Relaxed crystal structures

NiPt3 (Pm-3m), relaxed in PBEsol:
{"group": "Pm-3m", "cell": {"a": 3.824}, "sites": [["Pt", "3c", 0, 0.5, 0.5], ["Ni", "1a", 0, 0, 0]]}

NiPt3 (I4/mmm), relaxed in PBEsol:
{"group": "I4/mmm", "cell": {"a": 3.827, "c": 7.64}, "sites": [["Ni", "2a", 0, 0, 0], ["Pt", "2b", 0, 0, 0.5], ["Pt", "4d", 0, 0.5, 0.25]]}

NiPt3 (P4/mmm), relaxed in PBEsol:
{"group": "P4/mmm", "cell": {"a": 2.727, "c": 7.5}, "sites": [["Ni", "1a", 0, 0, 0], ["Pt", "2h", 0.5, 0.5, 0.2297], ["Pt", "1b", 0, 0, 0.5]]}

NiPt3 (C2/m), relaxed in PBEsol:
{"group": "C2/m", "cell": {"a": 8.587, "b": 3.801, "c": 7.685, "beta": 116.63}, "sites": [["Ni", "4i", 0.1239, 0, 0.182], ["Pt", "4i", 0.3728, 0, 0.5642], ["Pt", "4i", 0.6214, 0, 0.9391], ["Pt", "4i", 0.8729, 0, 0.307]]}
